Relaxed structures from a DFT study of BHCl2 adsorbed on Rh(211)

They can include metastable forms and reference structures, such as a clean host or a free molecule. Learned potentials proposed many of the starting structures, and made any amorphous part.

A slab (BCl2HRh72), relaxed in rev-vdW-DF2 with the first 36 atoms held:
76
Lattice="10.4379 0 0 -2.0876 10.227 0 0 0 25" pbc="T T F"
Rh 9.394 0.852 6
Rh 7.307 2.557 6
Rh 5.219 4.261 6
Rh 3.131 5.966 6
Rh 1.044 7.67 6
Rh -1.044 9.375 6
Rh 3.479 0 6.778
Rh 1.392 1.704 6.778
Rh -0.696 3.409 6.778
Rh 7.654 5.114 6.778
Rh 5.567 6.818 6.778
Rh 3.479 8.523 6.778
Rh 5.915 0.852 7.556
Rh 3.827 2.557 7.556
Rh 1.74 4.261 7.556
Rh -0.348 5.966 7.556
Rh 8.002 7.67 7.556
Rh 5.915 9.375 7.556
Rh 0 0 8.334
Rh 8.35 1.704 8.334
Rh 6.263 3.409 8.334
Rh 4.175 5.114 8.334
Rh 2.088 6.818 8.334
Rh 0 8.523 8.334
Rh 2.436 0.852 9.112
Rh 0.348 2.557 9.112
Rh 8.698 4.261 9.112
Rh 6.611 5.966 9.112
Rh 4.523 7.67 9.112
Rh 2.436 9.375 9.112
Rh 6.959 0 9.89
Rh 4.871 1.704 9.89
Rh 2.783 3.409 9.89
Rh 0.696 5.114 9.89
Rh -1.392 6.818 9.89
Rh 6.959 8.523 9.89
Rh 9.382 0.839 10.652
Rh 7.293 2.547 10.656
Rh 5.211 4.251 10.658
Rh 3.125 5.95 10.656
Rh 1.033 7.655 10.652
Rh -1.053 9.363 10.654
Rh 1.375 1.683 11.39
Rh 9.718 3.392 11.391
Rh 7.624 5.103 11.425
Rh 5.563 6.786 11.425
Rh 3.467 8.495 11.391
Rh 1.374 10.206 11.39
Rh 5.917 0.846 12.176
Rh 3.826 2.556 12.173
Rh 1.733 4.262 12.177
Rh -0.363 5.972 12.183
Rh 8.012 7.682 12.206
Rh 5.924 9.361 12.183
Rh 0.007 -0.001 13.023
Rh 8.358 1.697 13.032
Rh 6.263 3.395 13.038
Rh 4.161 5.111 13.038
Rh 2.079 6.824 13.032
Rh -0.002 8.53 13.023
Rh 2.429 0.844 13.693
Rh 0.346 2.538 13.686
Rh 8.713 4.216 13.68
Rh 4.476 7.676 13.679
Rh 2.418 9.369 13.686
Rh 6.58 5.928 13.797
Rh 4.831 1.664 14.412
Rh 2.752 3.362 14.412
Rh 0.691 5.049 14.404
Rh 4.809 10.209 14.404
Rh -1.351 6.768 14.48
Rh 6.901 8.552 14.48
H 6.377 5.68 15.523
B 7.221 6.713 15.723
Cl 8.679 6.08 16.771
Cl 6.311 8.016 16.771

A slab (BCl2HRh72), relaxed in rev-vdW-DF2 with the first 36 atoms held:
76
Lattice="10.4379 0 0 -2.0876 10.227 0 0 0 25" pbc="T T F"
Rh 9.394 0.852 6
Rh 7.307 2.557 6
Rh 5.219 4.261 6
Rh 3.131 5.966 6
Rh 1.044 7.67 6
Rh -1.044 9.375 6
Rh 3.479 0 6.778
Rh 1.392 1.704 6.778
Rh -0.696 3.409 6.778
Rh 7.654 5.114 6.778
Rh 5.567 6.818 6.778
Rh 3.479 8.523 6.778
Rh 5.915 0.852 7.556
Rh 3.827 2.557 7.556
Rh 1.74 4.261 7.556
Rh -0.348 5.966 7.556
Rh 8.002 7.67 7.556
Rh 5.915 9.375 7.556
Rh 0 0 8.334
Rh 8.35 1.704 8.334
Rh 6.263 3.409 8.334
Rh 4.175 5.114 8.334
Rh 2.088 6.818 8.334
Rh 0 8.523 8.334
Rh 2.436 0.852 9.112
Rh 0.348 2.557 9.112
Rh 8.698 4.261 9.112
Rh 6.611 5.966 9.112
Rh 4.523 7.67 9.112
Rh 2.436 9.375 9.112
Rh 6.959 0 9.89
Rh 4.871 1.704 9.89
Rh 2.783 3.409 9.89
Rh 0.696 5.114 9.89
Rh -1.392 6.818 9.89
Rh 6.959 8.523 9.89
Rh 7.301 2.548 10.646
Rh 9.38 0.839 10.656
Rh 5.214 4.255 10.65
Rh 3.121 5.948 10.654
Rh 1.036 7.656 10.661
Rh -1.05 9.367 10.654
Rh 1.372 1.676 11.403
Rh 9.73 3.385 11.402
Rh 7.638 5.093 11.397
Rh 5.553 6.8 11.391
Rh 3.457 8.497 11.389
Rh 1.371 10.207 11.416
Rh 5.916 0.859 12.17
Rh 3.835 2.553 12.177
Rh 1.732 4.259 12.18
Rh -0.366 5.98 12.207
Rh 8.007 7.673 12.192
Rh 5.925 9.36 12.194
Rh 10.412 0.001 13.011
Rh 8.349 1.706 13.033
Rh 6.264 3.405 13.042
Rh 4.176 5.11 13.044
Rh 2.1 6.802 13.028
Rh -0.016 8.494 13.097
Rh 0.317 2.549 13.725
Rh 8.69 4.24 13.69
Rh 6.58 5.929 13.685
Rh 4.51 7.657 13.688
Rh 2.428 0.858 13.786
Rh 2.48 9.36 13.756
Rh 4.895 1.698 14.424
Rh 2.774 3.419 14.421
Rh 0.664 5.081 14.418
Rh 4.85 10.199 14.414
Rh 9.009 6.73 14.478
Rh 6.895 8.497 14.457
B 0.708 9.343 14.861
H 1.618 1.998 14.958
Cl 7.852 7.547 16.369
Cl 0.63 9 16.571

A slab (BCl2HRh72), relaxed in rev-vdW-DF2 with the first 36 atoms held:
76
Lattice="10.4379 0 0 -2.0876 10.227 0 0 0 25" pbc="T T F"
Rh 9.394 0.852 6
Rh 7.307 2.557 6
Rh 5.219 4.261 6
Rh 3.131 5.966 6
Rh 1.044 7.67 6
Rh -1.044 9.375 6
Rh 3.479 0 6.778
Rh 1.392 1.704 6.778
Rh -0.696 3.409 6.778
Rh 7.654 5.114 6.778
Rh 5.567 6.818 6.778
Rh 3.479 8.523 6.778
Rh 5.915 0.852 7.556
Rh 3.827 2.557 7.556
Rh 1.74 4.261 7.556
Rh -0.348 5.966 7.556
Rh 8.002 7.67 7.556
Rh 5.915 9.375 7.556
Rh 0 0 8.334
Rh 8.35 1.704 8.334
Rh 6.263 3.409 8.334
Rh 4.175 5.114 8.334
Rh 2.088 6.818 8.334
Rh 0 8.523 8.334
Rh 2.436 0.852 9.112
Rh 0.348 2.557 9.112
Rh 8.698 4.261 9.112
Rh 6.611 5.966 9.112
Rh 4.523 7.67 9.112
Rh 2.436 9.375 9.112
Rh 6.959 0 9.89
Rh 4.871 1.704 9.89
Rh 2.783 3.409 9.89
Rh 0.696 5.114 9.89
Rh -1.392 6.818 9.89
Rh 6.959 8.523 9.89
Rh 9.384 0.839 10.655
Rh 7.299 2.542 10.654
Rh 5.208 4.245 10.652
Rh 3.121 5.955 10.653
Rh 1.03 7.655 10.656
Rh -1.057 9.361 10.655
Rh 1.363 1.688 11.418
Rh 9.737 3.378 11.419
Rh 7.644 5.087 11.392
Rh 5.553 6.797 11.392
Rh 3.462 8.503 11.393
Rh 1.369 10.207 11.393
Rh 5.908 0.855 12.178
Rh 3.809 2.56 12.187
Rh 1.754 4.256 12.19
Rh -0.331 5.949 12.199
Rh 8.01 7.662 12.181
Rh 5.916 9.373 12.175
Rh 8.338 1.703 13.027
Rh 6.255 3.416 13.034
Rh 4.178 5.127 13.018
Rh 2.098 6.819 13.024
Rh 0.009 8.517 13.035
Rh -2.085 10.214 13.03
Rh 2.445 0.823 13.688
Rh 8.661 4.264 13.686
Rh 6.599 5.963 13.689
Rh 4.521 7.665 13.693
Rh 2.433 9.363 13.69
Rh 0.319 2.521 13.751
Rh 4.857 1.645 14.408
Rh 8.995 6.789 14.417
Rh 6.925 8.486 14.414
Rh 4.842 10.184 14.412
Rh 2.833 3.383 14.495
Rh 0.624 5.132 14.476
B 1.247 3.693 15.926
H 0.635 4.857 16.203
Cl 0.127 2.251 16.262
Cl 2.84 3.639 16.922

A slab (BCl2HRh72), relaxed in rev-vdW-DF2 with the first 36 atoms held:
76
Lattice="10.4379 0 0 -2.0876 10.227 0 0 0 25" pbc="T T F"
Rh 9.394 0.852 6
Rh 7.307 2.557 6
Rh 5.219 4.261 6
Rh 3.131 5.966 6
Rh 1.044 7.67 6
Rh -1.044 9.375 6
Rh 3.479 0 6.778
Rh 1.392 1.704 6.778
Rh -0.696 3.409 6.778
Rh 7.654 5.114 6.778
Rh 5.567 6.818 6.778
Rh 3.479 8.523 6.778
Rh 5.915 0.852 7.556
Rh 3.827 2.557 7.556
Rh 1.74 4.261 7.556
Rh -0.348 5.966 7.556
Rh 8.002 7.67 7.556
Rh 5.915 9.375 7.556
Rh 0 0 8.334
Rh 8.35 1.704 8.334
Rh 6.263 3.409 8.334
Rh 4.175 5.114 8.334
Rh 2.088 6.818 8.334
Rh 0 8.523 8.334
Rh 2.436 0.852 9.112
Rh 0.348 2.557 9.112
Rh 8.698 4.261 9.112
Rh 6.611 5.966 9.112
Rh 4.523 7.67 9.112
Rh 2.436 9.375 9.112
Rh 6.959 0 9.89
Rh 4.871 1.704 9.89
Rh 2.783 3.409 9.89
Rh 0.696 5.114 9.89
Rh -1.392 6.818 9.89
Rh 6.959 8.523 9.89
Rh 9.381 0.838 10.652
Rh 7.294 2.546 10.654
Rh 5.208 4.249 10.655
Rh 3.12 5.95 10.655
Rh 1.031 7.653 10.656
Rh -1.053 9.363 10.653
Rh 1.373 1.686 11.392
Rh 9.718 3.393 11.392
Rh 7.625 5.102 11.419
Rh 5.556 6.787 11.418
Rh 3.464 8.496 11.393
Rh 1.376 10.206 11.393
Rh 5.919 0.846 12.178
Rh 3.825 2.557 12.175
Rh 1.729 4.267 12.182
Rh -0.368 5.979 12.2
Rh 7.994 7.683 12.19
Rh 5.921 9.357 12.187
Rh 0.013 0.005 13.019
Rh 8.358 1.698 13.034
Rh 6.263 3.396 13.027
Rh 4.162 5.113 13.03
Rh 2.08 6.825 13.035
Rh -0.001 8.532 13.025
Rh 2.431 0.849 13.693
Rh 0.347 2.544 13.689
Rh 8.708 4.224 13.686
Rh 4.492 7.673 13.688
Rh 2.424 9.37 13.69
Rh 6.58 5.93 13.751
Rh 4.834 1.667 14.413
Rh 2.753 3.369 14.414
Rh 0.678 5.058 14.417
Rh 4.816 10.202 14.409
Rh -1.36 6.751 14.476
Rh 6.922 8.566 14.494
B 7.542 7.072 15.926
H 8.805 6.708 16.204
Cl 6.351 5.688 16.26
Cl 7.172 8.624 16.92

A slab (BCl2HRh72), relaxed in rev-vdW-DF2 with the first 36 atoms held:
76
Lattice="10.4379 0 0 -2.0876 10.227 0 0 0 25" pbc="T T F"
Rh 9.394 0.852 6
Rh 7.307 2.557 6
Rh 5.219 4.261 6
Rh 3.131 5.966 6
Rh 1.044 7.67 6
Rh -1.044 9.375 6
Rh 3.479 0 6.778
Rh 1.392 1.704 6.778
Rh -0.696 3.409 6.778
Rh 7.654 5.114 6.778
Rh 5.567 6.818 6.778
Rh 3.479 8.523 6.778
Rh 5.915 0.852 7.556
Rh 3.827 2.557 7.556
Rh 1.74 4.261 7.556
Rh -0.348 5.966 7.556
Rh 8.002 7.67 7.556
Rh 5.915 9.375 7.556
Rh 0 0 8.334
Rh 8.35 1.704 8.334
Rh 6.263 3.409 8.334
Rh 4.175 5.114 8.334
Rh 2.088 6.818 8.334
Rh 0 8.523 8.334
Rh 2.436 0.852 9.112
Rh 0.348 2.557 9.112
Rh 8.698 4.261 9.112
Rh 6.611 5.966 9.112
Rh 4.523 7.67 9.112
Rh 2.436 9.375 9.112
Rh 6.959 0 9.89
Rh 4.871 1.704 9.89
Rh 2.783 3.409 9.89
Rh 0.696 5.114 9.89
Rh -1.392 6.818 9.89
Rh 6.959 8.523 9.89
Rh 7.3 2.544 10.645
Rh 5.208 4.248 10.646
Rh 3.12 5.953 10.646
Rh 1.033 7.661 10.645
Rh 9.387 0.835 10.653
Rh -1.059 9.364 10.653
Rh 1.372 1.68 11.399
Rh 9.727 3.384 11.394
Rh 7.63 5.093 11.401
Rh 5.538 6.783 11.423
Rh 3.464 8.495 11.401
Rh 1.37 10.207 11.394
Rh 5.912 0.855 12.172
Rh 3.823 2.559 12.184
Rh 1.743 4.258 12.184
Rh -0.344 5.964 12.172
Rh 7.981 7.648 12.19
Rh 5.898 9.349 12.19
Rh 8.351 1.695 13.028
Rh 6.279 3.389 12.989
Rh 2.065 6.83 12.989
Rh -0.01 8.521 13.028
Rh 8.349 10.225 13.037
Rh 4.176 5.114 13.112
Rh 2.424 0.847 13.698
Rh 0.345 2.544 13.698
Rh 8.715 4.238 13.681
Rh 2.409 9.386 13.681
Rh 6.636 5.94 13.765
Rh 4.492 7.69 13.765
Rh 4.84 1.651 14.417
Rh 0.649 5.072 14.417
Rh 9.048 6.786 14.414
Rh 6.956 8.519 14.422
Rh 4.84 10.222 14.414
Rh 2.764 3.385 14.493
B 4.141 5.072 15.219
H 3.413 4.182 15.906
Cl 5.912 4.861 15.902
Cl 3.581 6.765 15.902
